Relaxed surfaces of Na2HfCl6 (R-3)

Miller indices refer to the conventional cell with roughly a = 6.9 Å, c = 19.2 Å. A slab's termination, or an adsorbate's site, needn't be the most stable one. Unless it was free, the lattice is the bulk crystal's, which may come from another functional.

A (0001) slab (18 Cl, 3 Hf and 6 Na atoms), relaxed in r2SCAN+rVV10:
27
Lattice="6.7618 0 0 -3.3809 5.8559 0 0 0 29.0521" pbc="T T F"
Cl 0.959 1.773 7.357
Cl -2.325 4.139 7.357
Cl 1.366 5.8 7.357
Na 3.381 1.952 8.683
Hf 0 0 8.763
Na 0 3.904 8.877
Cl 2.01 0.062 10.181
Cl 5.703 1.71 10.181
Cl 2.429 4.084 10.181
Cl 1.094 2.212 13.116
Cl -2.012 3.803 13.116
Cl 0.918 5.697 13.116
Na 0 0 14.361
Hf 0 3.904 14.526
Na 3.381 1.952 14.691
Cl -0.918 2.111 15.936
Cl 2.012 4.005 15.936
Cl -1.094 5.596 15.936
Cl 4.44 0.242 18.872
Cl 1.371 1.89 18.872
Cl 4.333 3.724 18.872
Na 0 3.904 20.175
Hf 3.381 1.952 20.289
Na 0 0 20.369
Cl 2.422 0.179 21.695
Cl 5.396 2.008 21.695
Cl 2.325 3.669 21.695

A (10-17) slab (30 Cl, 5 Hf and 10 Na atoms), relaxed in r2SCAN+rVV10:
45
Lattice="6.7618 0 0 -3.3809 14.7765 0 0 0 27.7871" pbc="T T F"
Cl 2.199 13.727 7.437
Cl 1.975 0.467 7.964
Cl 5.798 2.195 8.699
Na -0.031 13.007 8.821
Hf 3.348 14.752 9.311
Cl 2.317 4.432 9.61
Na 3.357 1.876 9.939
Cl -2.451 12.618 9.96
Cl 5.387 5.949 10.281
Cl 1.36 14.363 10.728
Na -0.012 3.576 10.898
Cl 2.411 7.631 11.012
Cl 1.064 1.074 11.253
Hf 3.369 5.429 11.593
Cl -1.061 9.794 11.926
Cl 4.317 3.25 12.188
Na -0.009 7.247 12.307
Cl 2.018 11.294 12.569
Cl 1.356 4.93 12.91
Na 3.376 8.964 13.261
Cl -0.93 13.015 13.272
Cl 4.426 6.444 13.572
Hf 0 10.83 13.894
Cl 5.716 0.44 14.216
Cl 0.93 8.645 14.515
Na 3.386 12.696 14.526
Cl 2.025 1.953 14.877
Cl -2.018 10.366 15.218
Na 0.009 14.413 15.48
Cl 5.826 3.633 15.6
Cl 1.061 11.866 15.861
Hf 0.012 1.454 16.194
Cl 2.317 5.81 16.534
Cl -2.411 14.029 16.775
Na 3.393 3.307 16.889
Cl -1.36 7.297 17.059
Cl 4.756 0.934 17.506
Na 0.023 5.007 17.848
Cl 2.451 9.042 17.827
Cl 1.064 2.452 18.177
Hf 3.414 6.908 18.476
Na 0.031 8.653 18.966
Cl 4.345 4.688 19.088
Cl 1.406 6.416 19.824
Cl 4.563 7.933 20.35

A (0001) slab (24 Cl, 4 Hf and 8 Na atoms), relaxed in r2SCAN+rVV10 with the first 12 atoms held:
36
Lattice="6.7618 0 0 -3.3809 5.8559 0 0 0 34.6775" pbc="T T F"
Na 0 0 14.321
Hf 0 3.904 14.526
Na 3.381 1.952 14.731
Cl -0.9 2.103 15.927
Cl 2.01 4.025 15.927
Cl -1.109 5.584 15.927
Cl 4.49 0.272 18.751
Cl 1.371 1.831 18.751
Cl 4.281 3.753 18.751
Na 0 3.904 19.947
Hf 3.381 1.952 20.151
Na 0 0 20.356
Cl 0.959 1.774 7.353
Cl -2.324 4.138 7.353
Cl 1.365 5.8 7.353
Na 3.381 1.952 8.682
Hf 0 0 8.76
Na 0 3.904 8.873
Cl 2.009 0.062 10.179
Cl 5.704 1.708 10.179
Cl 2.43 4.086 10.179
Cl 1.11 2.218 13.118
Cl -2.015 3.786 13.118
Cl 0.905 5.708 13.118
Cl 2.476 0.148 21.56
Cl 5.396 2.07 21.56
Cl 2.271 3.638 21.56
Cl 0.951 1.77 24.498
Cl -2.323 4.147 24.498
Cl 1.372 5.794 24.498
Na 3.381 1.952 25.804
Hf 0 0 25.918
Na 0 3.904 25.995
Cl 2.016 0.056 27.324
Cl 5.705 1.718 27.324
Cl 2.422 4.082 27.324
